Relaxed surfaces of Cr5Se8 (C2/m)

Miller indices refer to the conventional cell with roughly a = 18.8 Å, b = 3.6 Å, c = 8.9 Å, beta = 103.8°. A slab's termination, or an adsorbate's site, needn't be the most stable one. Unless it was free, the lattice is the bulk crystal's, which may come from another functional.

A (001) slab (5 Cr and 8 Se atoms, net moment 14 μB), relaxed in RPBE:
13
Lattice="3.6569 0 0 1.8285 9.5837 0 0 0 23.0587" pbc="T T F"
Se 3.657 5.112 7.082
Cr 1.828 5.381 8.601
Se 3.657 0.258 10
Se 1.828 3.372 10.112
Se 3.657 6.547 10.131
Cr 3.657 8.843 11.352
Cr 3.657 2.3 11.529
Cr 1.828 5.342 11.707
Se 1.828 1.229 12.947
Se 1.828 7.637 12.928
Se 3.657 4.343 13.058
Cr 3.657 8.803 14.457
Se 1.828 9.073 15.976

A (001) slab with H added as an adsorbate (10 Cr, 1 H and 16 Se atoms, net moment 29 μB), relaxed in RPBE with the first 14 atoms held:
27
Lattice="7.3139 0 0 1.8285 9.5837 0 0 0 23.0587" pbc="T T F"
Se 3.657 5.112 5.832
Se 7.314 5.112 5.832
Cr 1.828 5.381 7.351
Cr 5.485 5.381 7.351
Se 3.657 0.258 8.75
Se 7.314 0.258 8.75
Se 1.828 3.372 8.862
Se 5.485 3.372 8.862
Se 3.657 6.547 8.881
Se 7.314 6.547 8.881
Cr 3.657 8.843 10.102
Cr 7.314 8.843 10.102
Cr 3.657 2.3 10.279
Cr 7.314 2.3 10.279
Cr 1.83 5.328 10.444
Cr 5.484 5.352 10.45
Se 1.831 1.228 11.701
Se 5.483 1.229 11.701
Se 1.828 7.646 11.655
Se 5.486 7.613 11.748
Se 3.657 4.343 11.808
Se 7.314 4.343 11.805
Cr 3.585 8.764 13.186
Cr 7.385 8.764 13.186
Se 1.828 9.17 14.758
Se 5.485 8.955 14.892
H 3.657 0.827 15.192

A (001) slab with OH added as an adsorbate (10 Cr, 1 H, 1 O and 16 Se atoms, net moment 27 μB), relaxed in RPBE with the first 14 atoms held:
28
Lattice="7.3139 0 0 1.8285 9.5837 0 0 0 23.0587" pbc="T T F"
Se 3.657 5.112 5.832
Se 7.314 5.112 5.832
Cr 1.828 5.381 7.351
Cr 5.485 5.381 7.351
Se 3.657 0.258 8.75
Se 7.314 0.258 8.75
Se 1.828 3.372 8.862
Se 5.485 3.372 8.862
Se 3.657 6.547 8.881
Se 7.314 6.547 8.881
Cr 3.657 8.843 10.102
Cr 7.314 8.843 10.102
Cr 3.657 2.3 10.279
Cr 7.314 2.3 10.279
Cr 5.492 5.346 10.467
Cr 1.831 5.352 10.466
Se 1.818 7.669 11.646
Se 1.826 1.196 11.664
Se 5.485 1.254 11.668
Se 5.504 7.656 11.656
Se 3.657 4.348 11.799
Se 7.32 4.347 11.811
Cr 7.311 8.876 13.171
Cr 3.672 8.444 13.538
O 3.685 6.777 14.228
Se 5.485 9.572 14.59
Se 9.089 9.407 14.688
H 3.273 6.675 15.104

A (001) slab (10 Cr and 16 Se atoms, net moment 28 μB), relaxed in RPBE with the first 14 atoms held:
26
Lattice="7.3139 0 0 1.8285 9.5837 0 0 0 23.0587" pbc="T T F"
Se 3.657 5.112 5.832
Se 7.314 5.112 5.832
Cr 1.828 5.381 7.351
Cr 5.485 5.381 7.351
Se 3.657 0.258 8.75
Se 7.314 0.258 8.75
Se 1.828 3.372 8.862
Se 5.485 3.372 8.862
Se 3.657 6.547 8.881
Se 7.314 6.547 8.881
Cr 3.657 8.843 10.102
Cr 7.314 8.843 10.102
Cr 3.657 2.3 10.279
Cr 7.314 2.3 10.279
Cr 1.829 5.342 10.456
Cr 5.486 5.342 10.456
Se 1.829 1.23 11.697
Se 5.485 1.23 11.697
Se 1.828 7.638 11.678
Se 5.485 7.638 11.678
Se 3.657 4.343 11.808
Se 7.314 4.343 11.808
Cr 3.656 8.806 13.205
Cr 7.314 8.806 13.208
Se 1.829 9.075 14.725
Se 5.485 9.079 14.724
